Relaxed point defects in Na2HfNbSi2PO12 (Cc)

Each is one defect in a periodic cell, named by the atoms that it adds and removes. Nearby atoms may have rearranged, and its site needn't be the most stable one. Unless it was free, the lattice is the bulk crystal's, which may come from another functional.

Si in place of one O atom (Hf4Na8Nb4O47P4Si9, charge +4), loosely relaxed in r2SCAN:
76
Lattice="0 -8.9553 0 -5.1449 0 7.4268 -10.2855 0 -7.3854" pbc="T T T"
Na -10.687 -3.404 -5.382
O -9.483 -7.808 -5.253
O -8.43 -5.229 -4.852
O -6.946 -3.128 -4.114
Si -10.186 -8.05 -3.771
O -11.647 -7.453 -3.769
O -5.609 -0.499 -3.763
O -12.104 -2.722 -3.705
O -10.247 -0.758 -3.742
P -5.724 -7.952 -3.645
Si -8.077 -4.144 -3.621
O -9.496 -3.404 -3.266
Na -5.28 -4.958 -3.206
O -9.21 -7.544 -2.653
O -6.471 -7.546 -2.402
O -7.555 -4.97 -2.354
Nb -10.507 -2.016 -2.369
Na -12.918 -7.086 -1.99
Na -5.069 -1.753 -1.791
O -11.909 -0.821 -1.633
O -2.971 -8.427 -1.275
Hf -8.052 -6.667 -1.348
O -4.212 -5.812 -1.282
O -11.6 -3.455 -1.105
O -9.142 -1.57 -1.063
Si -13.313 -3.691 -0.652
O -9.771 -5.608 -0.634
O -15.001 -4.142 -0.163
O -13.694 -2.099 -0.155
O -8.216 -8.363 -0.067
Si -10.872 -4.613 -0.08
O -1.481 -1.427 -0.078
Si -12.563 -0.793 -0.137
O -13.177 -8.229 0.034
O -6.664 -5.977 0.031
O -12.556 -5.152 0.039
O -6.895 -1.576 0.004
Na -0.125 -8.471 0.079
P -0.256 -5.682 0.071
Si -5.127 -5.426 0.052
O -5.243 -3.777 0.14
P -8.291 -0.905 0.118
Si -2.785 -0.402 0.054
Na -7.894 -3.917 0.176
O -4.098 -1.29 0.345
O -11.605 -1.169 1.045
O -2.323 -8.356 1.235
O -1.233 -5.445 1.242
O -10.352 -3.858 1.212
O -4.317 -6 1.306
Nb -5.483 -2.271 1.396
O -8.911 -1.305 1.424
Nb -13.239 -6.765 1.503
Na -7.536 -7.081 1.945
Hf -2.78 -6.68 2.268
O -6.938 -3.278 2.259
Hf -10.562 -2.177 2.39
O -11.69 -7.359 2.511
O -5.621 -0.749 2.595
O -4.083 -3.056 2.742
Na -2.541 -0.596 3.313
O -4.005 -7.761 3.528
O -2.732 -5.069 3.602
O -9.492 -7.268 3.737
Si -7.71 -3.603 3.668
P -3.066 -3.613 3.707
O -9.209 -2.995 3.741
Si -5.336 -8.631 3.806
O -7.794 -5.223 3.891
O -6.653 -7.706 3.98
O -6.79 -3.007 4.864
Nb -7.934 -6.741 5.143
O -3.693 -3.484 5.168
O -5.009 -0.577 5.155
Hf -5.496 -2.269 6.003
O -6.284 -6.071 6.263

Si in place of one O atom (Hf4Na8Nb4O47P4Si9, charge -2), loosely relaxed in r2SCAN:
76
Lattice="0 -8.9553 0 -5.1449 0 7.4268 -10.2855 0 -7.3854" pbc="T T T"
Na -10.483 -8.637 -6.793
Na -9.889 -2.926 -5.588
O -9.426 -7.69 -5.075
O -8.494 -4.949 -5.102
O -6.553 -7.194 -4.636
O -6.674 -3.309 -3.931
O -5.701 -0.562 -3.894
Si -10.194 -8.042 -3.72
O -11.697 -7.417 -3.668
Si -8.01 -4.197 -3.748
O -12.062 -2.808 -3.676
O -10.383 -0.725 -3.657
P -5.78 -8.01 -3.642
O -9.25 -3.201 -3.359
O -7.64 -5.211 -2.564
O -9.414 -7.572 -2.391
Nb -10.581 -2.188 -2.325
O -6.359 -7.868 -2.23
Na -5.201 -2.014 -1.82
O -4.55 -5.575 -1.645
O -12.023 -1.12 -1.455
Hf -7.881 -6.769 -1.371
Na -11.471 -7.207 -1.309
O -3.294 -8.162 -1.192
O -9.154 -1.356 -1.155
O -1.848 -5.694 -1.089
O -10.763 -3.676 -1.101
Si -14.452 -6.443 -0.936
O -1.667 -1.166 -0.453
O -9.237 -5.702 -0.316
P -0.638 -5.357 -0.075
Si -5.076 -5.334 -0.113
O -8.057 -8.358 0.023
O -6.564 -5.968 0.049
O -0.525 -3.808 -0.05
O -6.993 -1.69 -0.036
O -14.289 -1.446 0.022
Si -12.738 -0.954 0.035
Si -2.913 -0.254 -0.009
Si -10.464 -4.748 0.117
O -5.244 -3.701 0.096
P -8.32 -0.894 0.056
O -4.229 -1.18 0.241
Na -7.75 -3.978 0.264
O -12.562 -8.341 0.401
O -11.703 -5.678 0.415
O -4.06 -5.936 0.959
O -11.925 -1.867 1.068
Nb -13.309 -6.614 1.208
O -2.415 -8.407 1.294
O -1.212 -5.742 1.303
O -9.037 -1.22 1.343
O -9.918 -3.926 1.394
Nb -5.473 -2.181 1.402
Na -7.696 -6.985 1.933
Hf -2.795 -6.656 2.306
O -6.879 -3.257 2.255
Hf -10.517 -2.239 2.385
O -5.939 -0.592 2.404
O -4.011 -2.745 2.642
O -4.231 -7.712 3.208
O -3.045 -4.937 3.431
Na -10.391 -5.17 3.513
O -7.945 -5.206 3.642
Si -5.485 -8.58 3.687
O -9.474 -7.447 3.74
Si -7.663 -3.589 3.672
P -3.174 -3.48 3.75
O -9.088 -2.835 3.789
Na -2.713 -0.451 3.881
O -6.743 -7.636 4.068
O -6.673 -3.135 4.833
O -4.987 -0.658 4.809
Nb -8.123 -6.62 5.109
O -3.808 -3.226 5.09
Hf -5.404 -2.222 6.019

Si in place of one O atom (Hf4Na8Nb4O47P4Si9, charge +3, atomic moments summing to 0.9 μB), loosely relaxed in r2SCAN:
76
Lattice="0 -8.9553 0 -5.1449 0 7.4268 -10.2855 0 -7.3854" pbc="T T T"
O -9.56 -7.788 -5.239
Na -10.531 -3.694 -5.213
O -8.495 -5.039 -4.895
O -6.86 -3.102 -4.033
Si -10.213 -8.034 -3.767
O -5.606 -0.468 -3.797
P -5.752 -7.911 -3.701
O -11.684 -7.436 -3.735
O -12.057 -2.747 -3.729
O -10.302 -0.743 -3.738
Si -8.032 -4.12 -3.625
Na -5.263 -4.945 -3.244
O -9.408 -3.329 -3.167
O -9.265 -7.575 -2.597
O -6.482 -7.561 -2.417
O -7.525 -4.987 -2.374
Nb -10.502 -1.982 -2.342
Na -12.966 -7.204 -1.94
Na -5.148 -1.689 -1.819
O -11.945 -0.827 -1.629
Hf -8.042 -6.665 -1.38
O -3.011 -8.417 -1.274
O -4.22 -5.802 -1.289
O -11.575 -3.427 -1.127
O -9.154 -1.501 -1.024
Si -13.299 -3.697 -0.661
O -9.753 -5.573 -0.649
O -15.018 -4.17 -0.208
Si -10.852 -4.579 -0.086
O -13.708 -2.132 -0.146
O -1.51 -1.42 -0.116
Si -12.587 -0.819 -0.121
O -8.165 -8.331 -0.044
O -6.67 -5.968 0.032
P -0.271 -5.713 0.032
Si -5.13 -5.436 0.05
O -12.529 -5.085 0.042
O -6.897 -1.58 0.004
Si -2.807 -0.403 0.04
O -13.253 -8.316 0.051
P -8.279 -0.872 0.137
Na -0.125 -8.53 0.179
Na -7.912 -3.924 0.183
O -5.224 -3.786 0.156
O -4.122 -1.291 0.315
O -11.589 -1.232 1.018
O -2.351 -8.383 1.242
O -1.272 -5.49 1.196
O -10.299 -3.823 1.196
O -4.331 -6.028 1.301
Nb -5.48 -2.275 1.388
Nb -13.32 -6.712 1.472
O -8.873 -1.25 1.462
Na -7.549 -7.075 1.937
Hf -2.786 -6.696 2.271
O -6.927 -3.287 2.254
Hf -10.534 -2.149 2.398
O -11.618 -7.298 2.482
O -5.633 -0.752 2.579
O -4.057 -3.018 2.735
Na -2.526 -0.617 3.302
O -4.021 -7.777 3.526
O -2.739 -5.061 3.564
Si -7.689 -3.61 3.669
P -3.042 -3.601 3.691
Si -5.348 -8.652 3.806
O -9.481 -7.268 3.766
O -9.17 -2.971 3.753
O -7.797 -5.228 3.868
O -6.671 -7.736 3.975
O -6.74 -3.051 4.859
Nb -7.964 -6.754 5.118
O -5.014 -0.612 5.138
O -3.66 -3.476 5.152
Hf -5.483 -2.292 6.03
O -6.301 -6.084 6.221

Si in place of one O atom (Hf4Na8Nb4O47P4Si9, charge +5, atomic moments summing to 0.6 μB), loosely relaxed in r2SCAN:
76
Lattice="0 -8.9553 0 -5.1449 0 7.4268 -10.2855 0 -7.3854" pbc="T T T"
Na -10.66 -3.274 -5.372
O -9.495 -7.73 -5.321
O -8.381 -5.241 -4.859
O -6.926 -3.151 -4.099
Si -10.168 -8.027 -3.819
O -11.63 -7.435 -3.801
O -10.235 -0.738 -3.772
O -12.108 -2.715 -3.682
O -5.614 -0.571 -3.694
P -5.731 -8.037 -3.561
Si -8.075 -4.145 -3.612
O -9.495 -3.395 -3.288
Na -5.299 -4.935 -3.213
O -9.155 -7.528 -2.728
Nb -10.494 -1.992 -2.388
O -6.45 -7.587 -2.333
O -7.571 -4.985 -2.349
Na -12.807 -7.093 -1.976
Na -5.074 -1.875 -1.765
O -11.893 -0.813 -1.616
O -2.959 -8.416 -1.265
Hf -8.078 -6.673 -1.336
O -4.239 -5.822 -1.305
O -11.583 -3.462 -1.105
O -9.134 -1.566 -1.079
Si -13.273 -3.675 -0.671
O -9.807 -5.659 -0.636
O -13.69 -2.105 -0.159
O -8.227 -8.367 -0.063
Si -10.873 -4.629 -0.087
O -15.023 -4.137 -0.144
O -1.47 -1.416 -0.074
Si -12.556 -0.783 -0.124
Na -0.145 -8.418 0.049
O -13.16 -8.2 0.041
O -6.677 -5.967 0.022
P -0.444 -5.498 0.001
Si -5.141 -5.42 0.037
O -12.58 -5.16 0.034
O -6.895 -1.577 0.013
O -5.238 -3.771 0.13
P -8.293 -0.911 0.115
Si -2.783 -0.4 0.063
Na -7.901 -3.921 0.214
O -4.093 -1.292 0.348
O -11.625 -1.163 1.079
O -2.331 -8.343 1.238
O -1.279 -5.36 1.246
O -10.353 -3.888 1.212
O -4.328 -6.004 1.285
Nb -5.482 -2.269 1.397
O -8.923 -1.321 1.413
Nb -13.12 -6.793 1.568
Na -7.423 -7.125 1.894
Hf -2.84 -6.701 2.301
O -6.919 -3.283 2.272
Hf -10.554 -2.204 2.388
O -11.667 -7.437 2.577
O -5.621 -0.736 2.592
O -4.082 -3.042 2.754
Na -2.549 -0.605 3.299
O -4.015 -7.755 3.552
O -2.731 -5.065 3.591
Si -7.7 -3.615 3.675
P -3.066 -3.612 3.711
O -9.197 -3.004 3.736
Si -5.351 -8.629 3.808
O -9.5 -7.343 3.751
O -7.811 -5.237 3.889
O -6.667 -7.706 3.979
O -6.782 -3.031 4.882
Nb -8.04 -6.793 5.066
O -3.699 -3.504 5.18
O -5.015 -0.551 5.163
Hf -5.491 -2.237 5.99
O -6.286 -6.009 6.2

Si in place of one O atom (Hf4Na8Nb4O47P4Si9, charge -1, atomic moments summing to 0.5 μB), loosely relaxed in r2SCAN:
76
Lattice="0 -8.9553 0 -5.1449 0 7.4268 -10.2855 0 -7.3854" pbc="T T T"
Na -10.498 -8.647 -6.783
Na -9.889 -2.874 -5.585
O -9.405 -7.661 -5.079
O -8.45 -4.954 -5.082
O -6.529 -7.205 -4.671
O -6.673 -3.286 -3.912
O -5.695 -0.561 -3.906
Si -10.2 -8.049 -3.722
O -11.692 -7.42 -3.675
Si -8 -4.173 -3.713
O -12.071 -2.788 -3.662
O -10.372 -0.73 -3.69
P -5.758 -8.017 -3.646
O -9.266 -3.209 -3.365
O -7.625 -5.213 -2.558
O -9.397 -7.589 -2.412
O -6.372 -7.844 -2.26
Nb -10.583 -2.182 -2.333
Na -5.203 -2.048 -1.817
O -4.537 -5.582 -1.635
O -12.007 -1.087 -1.454
Hf -7.887 -6.764 -1.364
Na -11.421 -7.271 -1.285
O -3.297 -8.157 -1.186
O -9.155 -1.365 -1.166
O -1.861 -5.684 -1.1
O -10.8 -3.663 -1.11
Si -14.4 -6.379 -0.959
O -1.669 -1.167 -0.457
O -9.279 -5.714 -0.34
Si -5.084 -5.335 -0.108
P -0.692 -5.328 -0.08
O -8.06 -8.363 0.01
O -0.507 -3.798 -0.044
O -6.992 -1.695 -0.037
O -14.295 -1.447 0.02
Si -12.745 -0.967 0.028
P -8.317 -0.901 0.048
Si -2.92 -0.261 -0.007
O -6.576 -5.967 0.051
Si -10.482 -4.735 0.092
O -5.24 -3.704 0.103
O -4.235 -1.181 0.243
Na -7.77 -3.982 0.287
O -12.614 -8.345 0.412
O -11.753 -5.66 0.38
O -4.066 -5.942 0.957
O -11.924 -1.853 1.073
O -2.409 -8.411 1.292
Nb -13.234 -6.617 1.302
O -1.205 -5.772 1.293
O -9.04 -1.232 1.33
O -9.954 -3.946 1.392
Nb -5.473 -2.187 1.406
Na -7.654 -7.005 1.941
Hf -2.811 -6.659 2.316
O -6.876 -3.259 2.257
Hf -10.51 -2.24 2.382
O -5.948 -0.602 2.408
O -4.018 -2.745 2.655
O -4.241 -7.71 3.211
O -3.026 -4.935 3.426
Na -10.376 -5.141 3.555
Si -5.488 -8.594 3.68
O -9.468 -7.433 3.727
O -7.936 -5.211 3.656
Si -7.663 -3.591 3.669
P -3.174 -3.481 3.755
O -9.094 -2.848 3.782
Na -2.727 -0.462 3.852
O -6.741 -7.651 4.081
O -6.684 -3.13 4.838
O -4.966 -0.646 4.82
Nb -8.126 -6.64 5.103
O -3.816 -3.25 5.1
Hf -5.408 -2.207 6.006

Si in place of one Na atom (Hf4Na7Nb4O48P4Si9, charge +3), loosely relaxed in r2SCAN:
76
Lattice="0 -8.9553 0 -5.1449 0 7.4268 -10.2855 0 -7.3854" pbc="T T T"
O -9.595 -8.12 -5.754
Na -10.494 -2.513 -5.479
O -8.497 -5.182 -5.009
O -6.797 -3.285 -4.269
Si -10.109 -8.137 -4.071
O -11.486 -7.36 -3.828
Si -8.041 -4.139 -3.769
O -5.562 -0.624 -3.798
O -12.057 -2.768 -3.715
O -10.28 -0.753 -3.68
P -5.651 -8.091 -3.647
O -9.372 -3.28 -3.498
O -8.841 -7.42 -3.379
Na -5.267 -4.909 -3.294
O -7.537 -5.025 -2.536
O -6.321 -7.693 -2.368
Nb -10.529 -2.247 -2.328
Na -12.511 -6.51 -1.902
Na -5.103 -1.791 -1.721
O -11.993 -1.109 -1.571
Hf -7.983 -6.733 -1.55
O -4.325 -5.741 -1.344
O -3.016 -8.327 -1.181
O -11.076 -3.764 -1.25
O -9.084 -1.704 -1.083
O -9.532 -5.834 -0.631
O -8.252 -8.412 -0.335
O -13.041 -8.158 -0.153
Si -14.732 -8.405 -0.101
O -14.857 -6.573 -0.133
O -6.679 -5.993 -0.08
Si -10.623 -4.801 -0.06
Si -12.625 -0.867 -0.123
P -0.638 -5.516 -0.038
O -1.56 -1.375 -0.002
P -8.286 -0.925 0.034
Si -5.156 -5.407 0.05
O -6.876 -1.536 0.108
O -14.275 -1.187 0.068
Na -7.782 -3.927 0.236
O -5.296 -3.754 0.241
Si -2.815 -0.326 0.153
O -11.962 -5.717 0.362
O -4.199 -1.17 0.4
O -10.03 -3.92 1.149
O -11.774 -1.343 1.088
O -4.343 -6.028 1.29
O -1.32 -5.648 1.29
O -2.509 -8.351 1.422
O -8.979 -1.133 1.36
Nb -13.05 -6.711 1.583
Nb -5.378 -2.242 1.558
Na -7.586 -7.098 1.85
Hf -10.456 -2.262 2.29
Hf -2.837 -6.631 2.408
O -6.898 -3.165 2.389
O -11.614 -7.476 2.546
O -3.906 -3.114 2.51
O -5.356 -0.844 3.129
Na -2.494 -0.515 3.57
O -9.438 -7.379 3.67
O -3.944 -7.64 3.807
O -2.937 -4.998 3.833
Si -7.707 -3.551 3.764
P -3.128 -3.497 3.792
O -9.2 -2.925 3.779
O -7.884 -5.176 3.864
O -6.676 -7.633 3.973
Si -5.296 -8.459 4.097
O -6.841 -2.963 5.004
O -3.883 -2.926 4.995
Nb -8.064 -6.738 5.109
O -5.134 -8.846 5.788
O -6.662 -5.864 6.212
Hf -5.473 -2.359 6.169
O -5.22 -4.088 7.256

Si in place of one Na atom (Hf4Na7Nb4O48P4Si9, charge +2, atomic moments summing to 0.9 μB), loosely relaxed in r2SCAN:
76
Lattice="0 -8.9553 0 -5.1449 0 7.4268 -10.2855 0 -7.3854" pbc="T T T"
O -9.671 -8.087 -5.783
Nb -7.936 -6.656 -5.64
Na -10.398 -2.866 -5.445
O -8.643 -4.966 -5.045
O -6.749 -3.261 -4.251
Si -10.131 -8.11 -4.114
O -11.501 -7.327 -3.817
Si -8.021 -4.105 -3.793
Na -12.758 -0.515 -3.787
P -5.67 -8.158 -3.672
O -12.019 -2.792 -3.71
O -5.481 -0.7 -3.693
O -10.273 -0.696 -3.621
O -8.818 -7.33 -3.535
Na -5.248 -4.975 -3.45
O -9.275 -3.181 -3.36
O -7.493 -5.042 -2.597
O -6.37 -7.732 -2.403
Nb -10.53 -2.214 -2.272
Na -12.55 -6.472 -1.812
Na -5.096 -1.906 -1.721
Hf -7.964 -6.697 -1.571
O -12.038 -1.116 -1.575
O -4.384 -5.73 -1.401
O -11.063 -3.731 -1.2
O -3.005 -8.296 -1.147
O -9.114 -1.651 -0.998
O -9.527 -5.799 -0.666
O -8.235 -8.366 -0.319
O -14.993 -6.629 -0.285
Si -14.716 -8.374 -0.094
O -13.04 -8.176 -0.148
O -6.694 -5.965 -0.093
P -0.685 -5.534 -0.091
Si -12.635 -0.862 -0.106
Si -5.16 -5.39 0.017
Si -10.626 -4.8 -0.008
O -1.599 -1.403 -0.028
O -6.883 -1.508 0.141
O -14.281 -1.201 0.104
P -8.287 -0.871 0.081
Na -7.786 -3.891 0.228
O -5.288 -3.739 0.22
Si -2.82 -0.332 0.161
O -4.218 -1.16 0.374
O -11.933 -5.659 0.485
O -11.737 -1.399 1.052
O -4.334 -6.026 1.245
O -9.948 -3.904 1.161
O -1.338 -5.678 1.256
O -8.949 -1.04 1.43
O -2.53 -8.385 1.456
Nb -5.375 -2.226 1.557
Na -7.632 -7.08 1.866
Hf -10.423 -2.248 2.301
Hf -2.846 -6.637 2.404
O -6.869 -3.187 2.378
O -11.546 -7.715 2.466
O -3.872 -3.08 2.493
O -5.366 -0.841 3.103
O -9.45 -7.415 3.704
O -3.962 -7.64 3.798
O -7.867 -5.212 3.809
O -2.954 -4.992 3.812
Si -7.674 -3.585 3.756
P -3.112 -3.485 3.783
O -9.161 -2.961 3.778
O -6.678 -7.655 4
Si -5.297 -8.478 4.109
O -6.791 -2.996 4.983
O -3.87 -2.911 4.979
Nb -8.101 -6.749 5.094
O -5.108 -8.918 5.771
O -6.791 -5.752 6.192
Hf -5.458 -2.347 6.183
O -5.227 -4.115 7.229

Si in place of one Nb atom (Hf4Na8Nb3O48P4Si9, charge -1), loosely relaxed in r2SCAN:
76
Lattice="0 -8.9553 0 -5.1449 0 7.4268 -10.2855 0 -7.3854" pbc="T T T"
Na -10.206 -8.367 -7.255
Na -10.161 -2.409 -5.559
O -9.137 -7.777 -5.24
O -8.262 -5.425 -4.987
O -6.836 -3.304 -4.087
Si -10.014 -8.088 -3.884
O -11.508 -7.449 -3.87
Si -8.066 -4.334 -3.8
O -5.585 -0.546 -3.841
P -5.747 -7.99 -3.749
O -12.089 -2.754 -3.7
O -10.245 -0.785 -3.716
Na -12.759 -0.481 -3.677
Na -5.222 -5.028 -3.614
O -9.41 -3.409 -3.533
O -9.235 -7.574 -2.59
O -6.43 -7.654 -2.44
O -7.639 -5.057 -2.411
Nb -10.545 -2.275 -2.337
Na -5.198 -1.934 -1.859
Na -12.967 -6.513 -1.668
O -11.9 -1.069 -1.475
Hf -7.982 -6.738 -1.373
O -4.296 -5.719 -1.443
O -2.988 -8.272 -1.227
O -10.914 -3.79 -1.151
O -9.052 -1.592 -1.177
O -9.392 -5.805 -0.256
O -8.119 -8.435 -0.074
O -0.301 -3.906 -0.073
O -1.507 -1.266 -0.104
O -14.64 -6.191 -0.046
O -6.573 -6.037 0.03
Si -5.077 -5.417 -0.017
P -0.509 -5.414 -0.009
O -6.892 -1.666 -0.016
O -14.168 -1.425 -0.044
P -8.281 -0.978 0.033
Si -12.691 -0.744 -0.037
Si -2.83 -0.357 0.047
Si -10.688 -4.893 0.106
O -5.261 -3.778 0.089
O -4.164 -1.288 0.128
O -12.842 -8.077 0.192
Na -7.857 -3.979 0.182
O -12.01 -5.779 0.391
O -11.814 -1.423 1.11
O -4.177 -5.96 1.183
O -1.295 -5.749 1.242
O -8.975 -1.351 1.317
O -2.601 -8.446 1.376
O -10.173 -3.993 1.355
Nb -5.402 -2.249 1.371
Si -12.988 -6.812 1.466
Na -7.828 -6.977 1.859
O -6.866 -3.196 2.297
Hf -10.578 -2.266 2.345
Hf -2.753 -6.687 2.353
O -11.633 -7.376 2.469
O -3.95 -3.017 2.519
O -5.545 -0.649 2.47
O -4.056 -7.651 3.609
O -9.487 -7.312 3.681
O -2.878 -5.026 3.66
Si -7.662 -3.524 3.712
P -3.137 -3.537 3.739
Si -5.38 -8.565 3.753
O -6.725 -7.651 3.84
O -7.843 -5.162 3.774
O -9.161 -2.91 3.762
O -6.768 -2.979 4.917
O -3.871 -3.2 5.011
Nb -7.965 -6.689 5.083
O -5.147 -0.506 5.063
Hf -5.361 -2.22 6.086
O -6.538 -5.897 6.194

P in place of one O atom (Hf4Na8Nb4O47P5Si8, charge +1), loosely relaxed in r2SCAN:
76
Lattice="0 -8.9553 0 -5.1449 0 7.4268 -10.2855 0 -7.3854" pbc="T T T"
Na -10.543 -0.129 -6.251
Na -10.154 -3.388 -5.579
O -9.312 -7.619 -4.891
O -8.371 -5.036 -4.724
O -6.652 -3.172 -3.925
P -5.815 -8.002 -3.788
O -11.754 -7.42 -3.769
O -12.018 -2.697 -3.728
Si -10.231 -7.885 -3.558
Na -5.149 -4.926 -3.619
O -5.641 -0.534 -3.585
Si -7.982 -3.965 -3.512
O -9.307 -3.036 -3.422
O -10.312 -0.552 -3.358
Na -13.027 -0.423 -3.392
O -6.703 -7.389 -2.727
O -9.642 -7.076 -2.319
Na -11.707 -5.748 -2.234
O -7.69 -4.766 -2.159
Nb -10.612 -2.134 -2.247
Na -5.186 -2.106 -1.852
O -4.382 -5.714 -1.581
O -12.149 -1.188 -1.373
O -3.183 -8.319 -1.296
Hf -7.975 -6.594 -1.303
O -10.847 -3.862 -1.237
O -9.283 -1.519 -0.935
P -13.982 -6.81 -0.67
O -1.618 -1.378 -0.324
O -8.051 -8.373 -0.245
P -0.537 -5.76 -0.197
Si -5.059 -5.37 -0.126
Si -2.892 -0.411 -0.063
O -6.51 -6.066 0.029
O -9.226 -5.674 0.006
O -5.29 -3.746 -0.042
O -7.039 -1.687 0.047
Si -12.949 -0.982 0.039
O -13.482 -8.27 0.124
O -14.342 -1.78 0.149
O -4.252 -1.277 0.105
P -8.332 -0.857 0.116
Si -10.452 -4.645 0.164
Na -7.712 -3.913 0.159
O -11.742 -5.48 0.682
O -4.045 -5.852 1.006
O -1.103 -6.038 1.176
O -9.981 -3.559 1.23
O -11.955 -1.286 1.241
O -2.516 -8.508 1.258
Nb -5.43 -2.273 1.332
O -8.993 -0.912 1.478
Nb -13.063 -6.549 1.63
Na -7.815 -6.935 1.822
O -11.57 -7.702 2.246
Hf -2.87 -6.763 2.254
O -6.803 -3.337 2.251
O -3.889 -2.917 2.434
Hf -10.494 -2.046 2.4
O -5.741 -0.736 2.411
O -4.262 -7.693 3.33
O -2.748 -4.959 3.412
O -9.594 -7.298 3.61
Si -7.636 -3.627 3.641
P -3.076 -3.492 3.619
Si -5.491 -8.676 3.675
O -7.909 -5.251 3.68
O -9.07 -2.867 3.701
O -6.851 -7.813 3.857
O -3.804 -3.256 4.917
O -6.72 -3.191 4.876
O -5.03 -0.657 4.922
Nb -8.113 -6.798 4.978
Hf -5.376 -2.343 5.981
O -6.68 -6.07 6.114
O -5.186 -4.321 7.119

P in place of one O atom (Hf4Na8Nb4O47P5Si8, charge +3), loosely relaxed in r2SCAN:
76
Lattice="0 -8.9553 0 -5.1449 0 7.4268 -10.2855 0 -7.3854" pbc="T T T"
Na -10.491 -8.496 -6.891
O -9.979 -6.216 -6.666
Na -9.53 -2.632 -5.65
O -9.221 -7.877 -4.974
O -8.153 -5.146 -4.719
O -11.645 -7.356 -3.798
O -10.456 -0.736 -3.755
Si -10.223 -8.086 -3.699
O -5.66 -0.532 -3.742
P -5.793 -7.989 -3.619
O -6.715 -3.195 -3.644
O -9.376 -3.181 -3.472
O -12.208 -2.581 -3.545
Si -8.029 -4.092 -3.434
O -9.441 -7.624 -2.395
O -6.613 -7.565 -2.419
Nb -10.54 -2.087 -2.339
O -7.933 -4.922 -2.071
Na -5.216 -2.203 -1.814
P -13.619 -5.412 -1.587
O -4.384 -5.59 -1.488
O -11.868 -0.895 -1.357
Na -11.38 -7.412 -1.277
O -9.049 -1.411 -1.258
Hf -8.11 -6.725 -1.227
O -10.932 -3.598 -1.213
O -3.339 -8.116 -1.074
O -1.665 -1.105 -0.401
O -9.866 -5.891 -0.276
O -12.6 -5.282 -0.163
O -0.265 -3.885 -0.086
O -14.269 -1.426 -0.123
Si -5.144 -5.39 -0.035
Si -10.918 -4.695 -0.032
O -6.972 -1.647 0.006
Si -12.787 -0.789 0.004
O -8.214 -8.391 0.092
O -6.653 -6.014 0.068
P -8.353 -0.946 0.056
Si -2.974 -0.267 0.058
O -12.956 -8.087 0.189
Na -7.899 -3.936 0.179
O -5.287 -3.76 0.151
O -4.195 -1.287 0.297
O -4.182 -6.017 1.083
O -9.146 -1.474 1.228
O -12.08 -1.454 1.275
O -2.478 -8.404 1.363
O -10.685 -4.039 1.404
Nb -5.537 -2.237 1.39
Nb -13.213 -6.706 1.595
Na -7.478 -7.135 1.987
O -6.93 -3.289 2.248
Hf -2.982 -6.78 2.412
Hf -10.665 -2.232 2.435
O -5.878 -0.593 2.39
O -11.599 -7.344 2.527
O -4.165 -2.905 2.826
O -2.537 -4.847 3.016
O -4.322 -7.635 3.49
Na -10.326 -5.073 3.593
P -3.034 -3.562 3.585
Si -5.531 -8.695 3.736
Si -7.675 -3.621 3.671
O -9.159 -2.981 3.673
O -9.542 -7.327 3.813
O -7.831 -5.262 3.762
Na -2.719 -0.461 3.917
O -6.839 -7.856 4.161
O -4.919 -0.774 4.802
O -6.727 -3.112 4.86
Nb -8.101 -6.681 5.138
O -3.625 -3.911 5.098
Hf -5.527 -2.167 6.067
O -6.453 -5.961 6.262
P -5.247 -5.348 6.953

P in place of one O atom (Hf4Na8Nb4O47P5Si8, charge -1), loosely relaxed in r2SCAN:
76
Lattice="0 -8.9553 0 -5.1449 0 7.4268 -10.2855 0 -7.3854" pbc="T T T"
Na -10.513 -8.602 -6.867
Na -10.184 -2.666 -5.526
O -9.374 -7.782 -5.089
O -8.367 -5.159 -4.952
O -6.683 -3.307 -3.946
Si -10.189 -8.057 -3.714
P -5.747 -8.047 -3.656
O -11.698 -7.461 -3.744
Si -8.011 -4.184 -3.686
O -12.058 -2.807 -3.701
O -5.557 -0.604 -3.712
O -10.347 -0.734 -3.573
O -9.299 -3.215 -3.473
Na -13.002 -0.451 -3.405
O -9.441 -7.44 -2.436
O -7.686 -5.049 -2.371
O -6.42 -7.731 -2.329
Nb -10.564 -2.245 -2.301
Na -5.143 -2.076 -1.804
Na -11.865 -6.482 -1.736
O -4.5 -5.594 -1.641
O -12.022 -1.279 -1.424
Hf -7.921 -6.746 -1.338
O -3.306 -8.184 -1.231
O -10.708 -3.825 -1.154
O -1.842 -5.681 -1.106
O -9.151 -1.47 -1.107
P -14.541 -6.415 -0.723
O -1.666 -1.189 -0.469
O -9.202 -5.776 -0.117
Si -5.072 -5.343 -0.124
P -0.714 -5.308 -0.058
O -8.063 -8.391 -0.042
O -6.534 -6.01 0.046
O -0.528 -3.784 -0.041
O -5.248 -3.711 0.047
O -6.969 -1.694 -0.019
O -14.291 -1.462 0.046
Si -12.75 -0.949 0.023
Si -2.922 -0.279 -0.042
Na -7.717 -3.959 0.104
P -8.304 -0.921 0.074
O -12.64 -8.29 0.181
Si -10.431 -4.779 0.167
O -4.22 -1.211 0.237
O -11.734 -5.656 0.44
O -4.046 -5.893 0.966
O -2.424 -8.397 1.24
O -11.903 -1.665 1.172
Nb -13.199 -6.706 1.284
O -1.213 -5.728 1.321
O -9.957 -3.877 1.402
Nb -5.455 -2.23 1.4
O -9.003 -1.199 1.382
Na -7.777 -6.918 1.886
O -6.888 -3.292 2.206
Hf -2.816 -6.682 2.284
Hf -10.498 -2.21 2.42
O -5.885 -0.659 2.428
O -11.687 -7.473 2.62
O -4.01 -2.889 2.617
O -4.239 -7.698 3.234
O -2.95 -5.008 3.537
Na -10.324 -5.074 3.591
Si -7.633 -3.602 3.644
Si -5.478 -8.608 3.68
O -9.507 -7.352 3.689
O -7.888 -5.225 3.656
P -3.146 -3.53 3.756
O -9.075 -2.891 3.796
O -6.761 -7.689 4.044
O -6.63 -3.12 4.787
O -4.943 -0.63 4.843
Nb -8.107 -6.65 5.083
O -3.793 -3.244 5.086
Hf -5.38 -2.215 6
